Relaxed structures: Pnma AlO2H(100) on P-4m2 CdZnTe2(001) [zincblende (100)]

6 cells of AlO2H(100) on 4 of CdZnTe2(001), with [010] along [010]; the film is strained by +4.2% and +1.6% in the plane and −1.4% along its normal. The learned potential PET-MAD placed the film on the substrate, for up to three pairs of terminations. DFT then relaxed up to 6 Å on each side of the interface, with the rest of the substrate held and the rest of the film rigid, and the same atoms of each slab alone.

The interface (48 Al, 16 Cd, 48 H, 96 O, 32 Te and 16 Zn atoms), relaxed in r2SCAN+rVV10:
256
Lattice="0 8.861 0 -8.861 0 0 0 0 57.6" pbc="T T F"
Te -2.208 0.237 7.24
Zn -6.643 2.222 7.235
Te -2.206 4.206 7.237
Te -6.639 4.668 7.24
Zn -2.213 6.652 7.235
Te -6.636 8.637 7.237
Cd -8.853 4.429 9.021
Cd -4.42 4.427 9.018
Cd -8.851 8.857 9.018
Cd -4.422 8.859 9.021
Te -8.853 2.212 10.762
Te -4.438 2.214 10.764
Te -4.422 6.643 10.762
Te -0.008 6.645 10.764
Zn -6.646 2.215 12.213
Zn -2.215 2.215 12.213
Zn -6.646 6.646 12.213
Zn -2.215 6.646 12.213
Te -6.646 0 13.676
Te -2.215 0 13.676
Te -6.646 4.431 13.676
Te -2.215 4.431 13.676
Cd -4.431 0 15.403
Cd 0 0 15.403
Cd -4.431 4.431 15.403
Cd 0 4.431 15.403
Te -4.431 2.215 17.13
Te 0 2.215 17.13
Te -4.431 6.646 17.13
Te 0 6.646 17.13
Zn -6.646 2.215 18.593
Zn -2.215 2.215 18.593
Zn -6.646 6.646 18.593
Zn -2.215 6.646 18.593
Te -6.646 0 20.056
Te -2.215 0 20.056
Te -6.646 4.431 20.056
Te -2.215 4.431 20.056
Cd -4.431 0 21.784
Cd 0 0 21.784
Cd -4.431 4.431 21.784
Cd 0 4.431 21.784
Te -4.431 2.215 23.511
Te 0 2.215 23.511
Te -4.431 6.646 23.511
Te 0 6.646 23.511
Zn -6.646 2.215 24.974
Zn -2.215 2.215 24.974
Zn -6.646 6.646 24.974
Zn -2.215 6.646 24.974
Te -2.208 0.006 26.442
Te -6.676 4.435 26.428
Te -2.245 4.425 26.427
Te -6.641 8.855 26.441
Cd -4.471 4.391 28.142
Cd -0.041 4.464 28.142
Cd -8.853 0.076 28.167
Cd -4.424 8.784 28.166
Te -4.588 2.166 29.915
Te -8.618 2.302 29.902
Te -4.188 6.557 29.899
Te -0.156 6.689 29.911
Zn -2.163 2.024 30.512
Zn -6.594 6.828 30.511
H -5.977 1.457 31.941
H -1.546 7.369 31.951
H -5.83 4.408 32.134
H -1.366 4.413 32.142
O -2.079 1.473 32.548
O -6.716 4.432 32.51
O -2.256 4.391 32.513
O -6.712 1.426 32.574
O -6.499 7.352 32.552
O -2.278 7.395 32.586
H -1.117 1.468 32.775
H -5.538 7.363 32.78
Al -7.393 2.93 33.52
Al -2.958 5.888 33.523
Al -2.969 2.965 33.581
Al -7.399 5.864 33.582
Al -2.96 8.828 33.569
Al -7.389 8.856 33.568
O -8.522 1.455 33.997
O -4.003 1.456 33.983
O -8.468 4.401 34.012
O -4.042 4.423 34.015
O -8.437 7.37 33.98
O -4.088 7.363 33.995
O -6.239 2.931 34.925
O -1.805 5.891 34.929
O -1.809 2.936 34.957
O -6.239 5.888 34.96
O -6.235 8.841 34.953
O -1.804 8.848 34.951
Al -5.184 1.462 35.398
Al -5.198 4.409 35.418
Al -0.763 4.412 35.416
Al -0.753 7.365 35.398
Al -0.762 1.464 35.451
Al -5.192 7.363 35.45
H -7.591 2.939 36.016
H -3.17 2.935 36.027
H -7.6 5.888 36.023
H -3.17 5.889 36.018
H -7.588 8.846 36.032
H -3.16 8.84 36.034
O -8.538 2.93 36.301
O -4.122 2.932 36.293
O -8.552 5.891 36.29
O -4.118 5.892 36.302
O -8.54 8.845 36.295
O -4.112 8.845 36.295
O -5.839 1.458 37.272
O -1.408 1.458 37.272
O -5.839 4.412 37.272
O -1.408 4.412 37.272
O -5.839 7.365 37.272
O -1.408 7.365 37.272
H -6.787 1.458 37.581
H -2.356 1.458 37.581
H -6.787 4.412 37.581
H -2.356 4.412 37.581
H -6.787 7.365 37.581
H -2.356 7.365 37.581
Al -4.757 2.935 38.118
Al -0.327 2.935 38.118
Al -4.757 5.888 38.118
Al -0.327 5.888 38.118
Al -4.757 8.842 38.118
Al -0.327 8.842 38.118
O -8.135 1.458 38.624
O -3.704 1.458 38.624
O -8.135 4.412 38.624
O -3.704 4.412 38.624
O -8.135 7.365 38.624
O -3.704 7.365 38.624
O -5.917 2.933 39.563
O -1.486 2.933 39.563
O -5.917 5.887 39.563
O -1.486 5.887 39.563
O -5.917 8.841 39.563
O -1.486 8.841 39.563
Al -6.969 1.457 40.067
Al -2.538 1.457 40.067
Al -6.969 4.41 40.067
Al -2.538 4.41 40.067
Al -6.969 7.364 40.067
Al -2.538 7.364 40.067
H -4.575 2.932 40.612
H -0.144 2.932 40.612
H -4.575 5.885 40.612
H -0.144 5.885 40.612
H -4.575 8.839 40.612
H -0.144 8.839 40.612
O -8.051 2.933 40.909
O -3.62 2.933 40.909
O -8.051 5.886 40.909
O -3.62 5.886 40.909
O -8.051 8.84 40.909
O -3.62 8.84 40.909
O -6.334 1.46 41.898
O -1.904 1.46 41.898
O -6.334 4.413 41.898
O -1.904 4.413 41.898
O -6.334 7.367 41.898
O -1.904 7.367 41.898
H -5.38 1.46 42.193
H -0.949 1.46 42.193
H -5.38 4.413 42.193
H -0.949 4.413 42.193
H -5.38 7.367 42.193
H -0.949 7.367 42.193
Al -7.414 2.937 42.74
Al -2.984 2.937 42.74
Al -7.414 5.89 42.74
Al -2.984 5.89 42.74
Al -7.414 8.844 42.74
Al -2.984 8.844 42.74
O -8.466 1.46 43.241
O -4.036 1.46 43.241
O -8.466 4.414 43.241
O -4.036 4.414 43.241
O -8.466 7.367 43.241
O -4.036 7.367 43.241
O -6.253 2.935 44.188
O -1.823 2.935 44.188
O -6.253 5.889 44.188
O -1.823 5.889 44.188
O -6.253 8.843 44.188
O -1.823 8.843 44.188
Al -5.194 1.458 44.69
Al -0.763 1.458 44.69
Al -5.194 4.412 44.69
Al -0.763 4.412 44.69
Al -5.194 7.366 44.69
Al -0.763 7.366 44.69
H -7.589 2.933 45.239
H -3.159 2.933 45.239
H -7.589 5.887 45.239
H -3.159 5.887 45.239
H -7.589 8.841 45.239
H -3.159 8.841 45.239
O -8.54 2.934 45.538
O -4.11 2.934 45.538
O -8.54 5.888 45.538
O -4.11 5.888 45.538
O -8.54 8.842 45.538
O -4.11 8.842 45.538
O -5.829 1.457 46.522
O -1.398 1.457 46.522
O -5.829 4.411 46.522
O -1.398 4.411 46.522
O -5.829 7.365 46.522
O -1.398 7.365 46.522
H -6.777 1.457 46.805
H -2.346 1.457 46.805
H -6.777 4.41 46.805
H -2.346 4.41 46.805
H -6.777 7.364 46.805
H -2.346 7.364 46.805
Al -4.75 2.935 47.387
Al -0.32 2.935 47.387
Al -4.75 5.888 47.387
Al -0.32 5.888 47.387
Al -4.75 8.842 47.387
Al -0.32 8.842 47.387
O -8.125 1.458 47.853
O -3.695 1.458 47.853
O -8.125 4.411 47.853
O -3.695 4.411 47.853
O -8.125 7.365 47.853
O -3.695 7.365 47.853
O -5.869 2.935 48.838
O -1.439 2.935 48.838
O -5.869 5.889 48.838
O -1.439 5.889 48.838
O -5.869 8.842 48.838
O -1.439 8.842 48.838
Al -6.988 1.458 49.25
Al -2.558 1.458 49.25
Al -6.988 4.411 49.25
Al -2.558 4.411 49.25
Al -6.988 7.365 49.25
Al -2.558 7.365 49.25
O -7.721 2.934 50.256
O -3.291 2.934 50.256
O -7.721 5.888 50.256
O -3.291 5.888 50.256
O -7.721 8.841 50.256
O -3.291 8.841 50.256
H -8.681 2.932 50.364
H -4.251 2.932 50.364
H -8.681 5.886 50.364
H -4.251 5.886 50.364
H -8.681 8.839 50.364
H -4.251 8.839 50.364

The strained slab of Pnma AlO2H(100) alone (48 Al, 48 H and 96 O atoms), relaxed in r2SCAN+rVV10:
192
Lattice="0 8.861 0 -8.861 0 0 0 0 32" pbc="T T F"
H -5.728 1.459 6.995
H -1.298 1.458 6.983
H -5.726 4.411 6.992
H -1.303 4.411 6.991
H -5.731 7.363 6.983
H -1.301 7.363 6.993
O -6.673 1.458 7.188
O -2.241 1.458 7.181
O -6.67 4.412 7.186
O -2.247 4.411 7.186
O -6.674 7.364 7.182
O -2.245 7.364 7.186
Al -7.385 2.936 8.206
Al -2.955 2.933 8.205
Al -7.386 5.889 8.206
Al -2.955 5.888 8.207
Al -7.386 8.841 8.205
Al -2.956 8.844 8.204
O -8.489 1.458 8.632
O -4.062 1.458 8.632
O -8.49 4.411 8.633
O -4.06 4.41 8.63
O -8.49 7.365 8.633
O -4.058 7.365 8.632
O -6.24 2.935 9.595
O -1.81 2.933 9.594
O -6.241 5.89 9.595
O -1.811 5.89 9.597
O -6.244 8.842 9.596
O -1.814 8.843 9.595
Al -5.194 1.457 10.066
Al -0.763 1.456 10.065
Al -5.193 4.413 10.065
Al -0.764 4.411 10.065
Al -5.193 7.367 10.066
Al -0.764 7.368 10.066
H -7.597 2.935 10.664
H -3.169 2.936 10.662
H -7.601 5.891 10.662
H -3.166 5.891 10.664
H -7.591 8.842 10.666
H -3.162 8.844 10.665
O -8.548 2.934 10.936
O -4.119 2.935 10.936
O -8.551 5.89 10.935
O -4.116 5.89 10.936
O -8.542 8.842 10.937
O -4.112 8.843 10.937
O -5.839 1.458 11.916
O -1.408 1.458 11.916
O -5.839 4.411 11.916
O -1.408 4.411 11.916
O -5.839 7.365 11.916
O -1.408 7.365 11.916
H -6.786 1.458 12.225
H -2.356 1.458 12.225
H -6.786 4.411 12.225
H -2.356 4.411 12.225
H -6.786 7.365 12.225
H -2.356 7.365 12.225
Al -4.757 2.934 12.762
Al -0.326 2.934 12.762
Al -4.757 5.888 12.762
Al -0.326 5.888 12.762
Al -4.757 8.842 12.762
Al -0.326 8.842 12.762
O -8.134 1.457 13.268
O -3.704 1.457 13.268
O -8.134 4.411 13.268
O -3.704 4.411 13.268
O -8.134 7.365 13.268
O -3.704 7.365 13.268
O -5.916 2.933 14.207
O -1.486 2.933 14.207
O -5.916 5.886 14.207
O -1.486 5.886 14.207
O -5.916 8.84 14.207
O -1.486 8.84 14.207
Al -6.968 1.456 14.711
Al -2.538 1.456 14.711
Al -6.968 4.41 14.711
Al -2.538 4.41 14.711
Al -6.968 7.364 14.711
Al -2.538 7.364 14.711
H -4.574 2.931 15.256
H -0.144 2.931 15.256
H -4.574 5.885 15.256
H -0.144 5.885 15.256
H -4.574 8.838 15.256
H -0.144 8.838 15.256
O -8.05 2.932 15.553
O -3.62 2.932 15.553
O -8.05 5.886 15.553
O -3.62 5.886 15.553
O -8.05 8.84 15.553
O -3.62 8.84 15.553
O -6.334 1.459 16.542
O -1.903 1.459 16.542
O -6.334 4.413 16.542
O -1.903 4.413 16.542
O -6.334 7.367 16.542
O -1.903 7.367 16.542
H -5.379 1.459 16.837
H -0.949 1.459 16.837
H -5.379 4.413 16.837
H -0.949 4.413 16.837
H -5.379 7.367 16.837
H -0.949 7.367 16.837
Al -7.414 2.936 17.384
Al -2.983 2.936 17.384
Al -7.414 5.89 17.384
Al -2.983 5.89 17.384
Al -7.414 8.844 17.384
Al -2.983 8.844 17.384
O -8.466 1.46 17.885
O -4.035 1.46 17.885
O -8.466 4.413 17.885
O -4.035 4.413 17.885
O -8.466 7.367 17.885
O -4.035 7.367 17.885
O -6.253 2.935 18.832
O -1.822 2.935 18.832
O -6.253 5.889 18.832
O -1.822 5.889 18.832
O -6.253 8.842 18.832
O -1.822 8.842 18.832
Al -5.193 1.458 19.334
Al -0.763 1.458 19.334
Al -5.193 4.412 19.334
Al -0.763 4.412 19.334
Al -5.193 7.365 19.334
Al -0.763 7.365 19.334
H -7.589 2.933 19.883
H -3.158 2.933 19.883
H -7.589 5.887 19.883
H -3.158 5.887 19.883
H -7.589 8.84 19.883
H -3.158 8.84 19.883
O -8.54 2.934 20.181
O -4.109 2.934 20.181
O -8.54 5.888 20.181
O -4.109 5.888 20.181
O -8.54 8.841 20.181
O -4.109 8.841 20.181
O -5.828 1.457 21.166
O -1.398 1.457 21.166
O -5.828 4.41 21.166
O -1.398 4.41 21.166
O -5.828 7.364 21.166
O -1.398 7.364 21.166
H -6.777 1.456 21.449
H -2.346 1.456 21.449
H -6.777 4.41 21.449
H -2.346 4.41 21.449
H -6.777 7.364 21.449
H -2.346 7.364 21.449
Al -4.75 2.934 22.031
Al -0.319 2.934 22.031
Al -4.75 5.888 22.031
Al -0.319 5.888 22.031
Al -4.75 8.842 22.031
Al -0.319 8.842 22.031
O -8.125 1.457 22.497
O -3.694 1.457 22.497
O -8.125 4.411 22.497
O -3.694 4.411 22.497
O -8.125 7.365 22.497
O -3.694 7.365 22.497
O -5.869 2.935 23.482
O -1.438 2.935 23.482
O -5.869 5.888 23.482
O -1.438 5.888 23.482
O -5.869 8.842 23.482
O -1.438 8.842 23.482
Al -6.988 1.457 23.894
Al -2.557 1.457 23.894
Al -6.988 4.411 23.894
Al -2.557 4.411 23.894
Al -6.988 7.364 23.894
Al -2.557 7.364 23.894
O -7.721 2.934 24.9
O -3.29 2.934 24.9
O -7.721 5.887 24.9
O -3.29 5.887 24.9
O -7.721 8.841 24.9
O -3.29 8.841 24.9
H -8.681 2.932 25.008
H -4.25 2.932 25.008
H -8.681 5.885 25.008
H -4.25 5.885 25.008
H -8.681 8.839 25.008
H -4.25 8.839 25.008
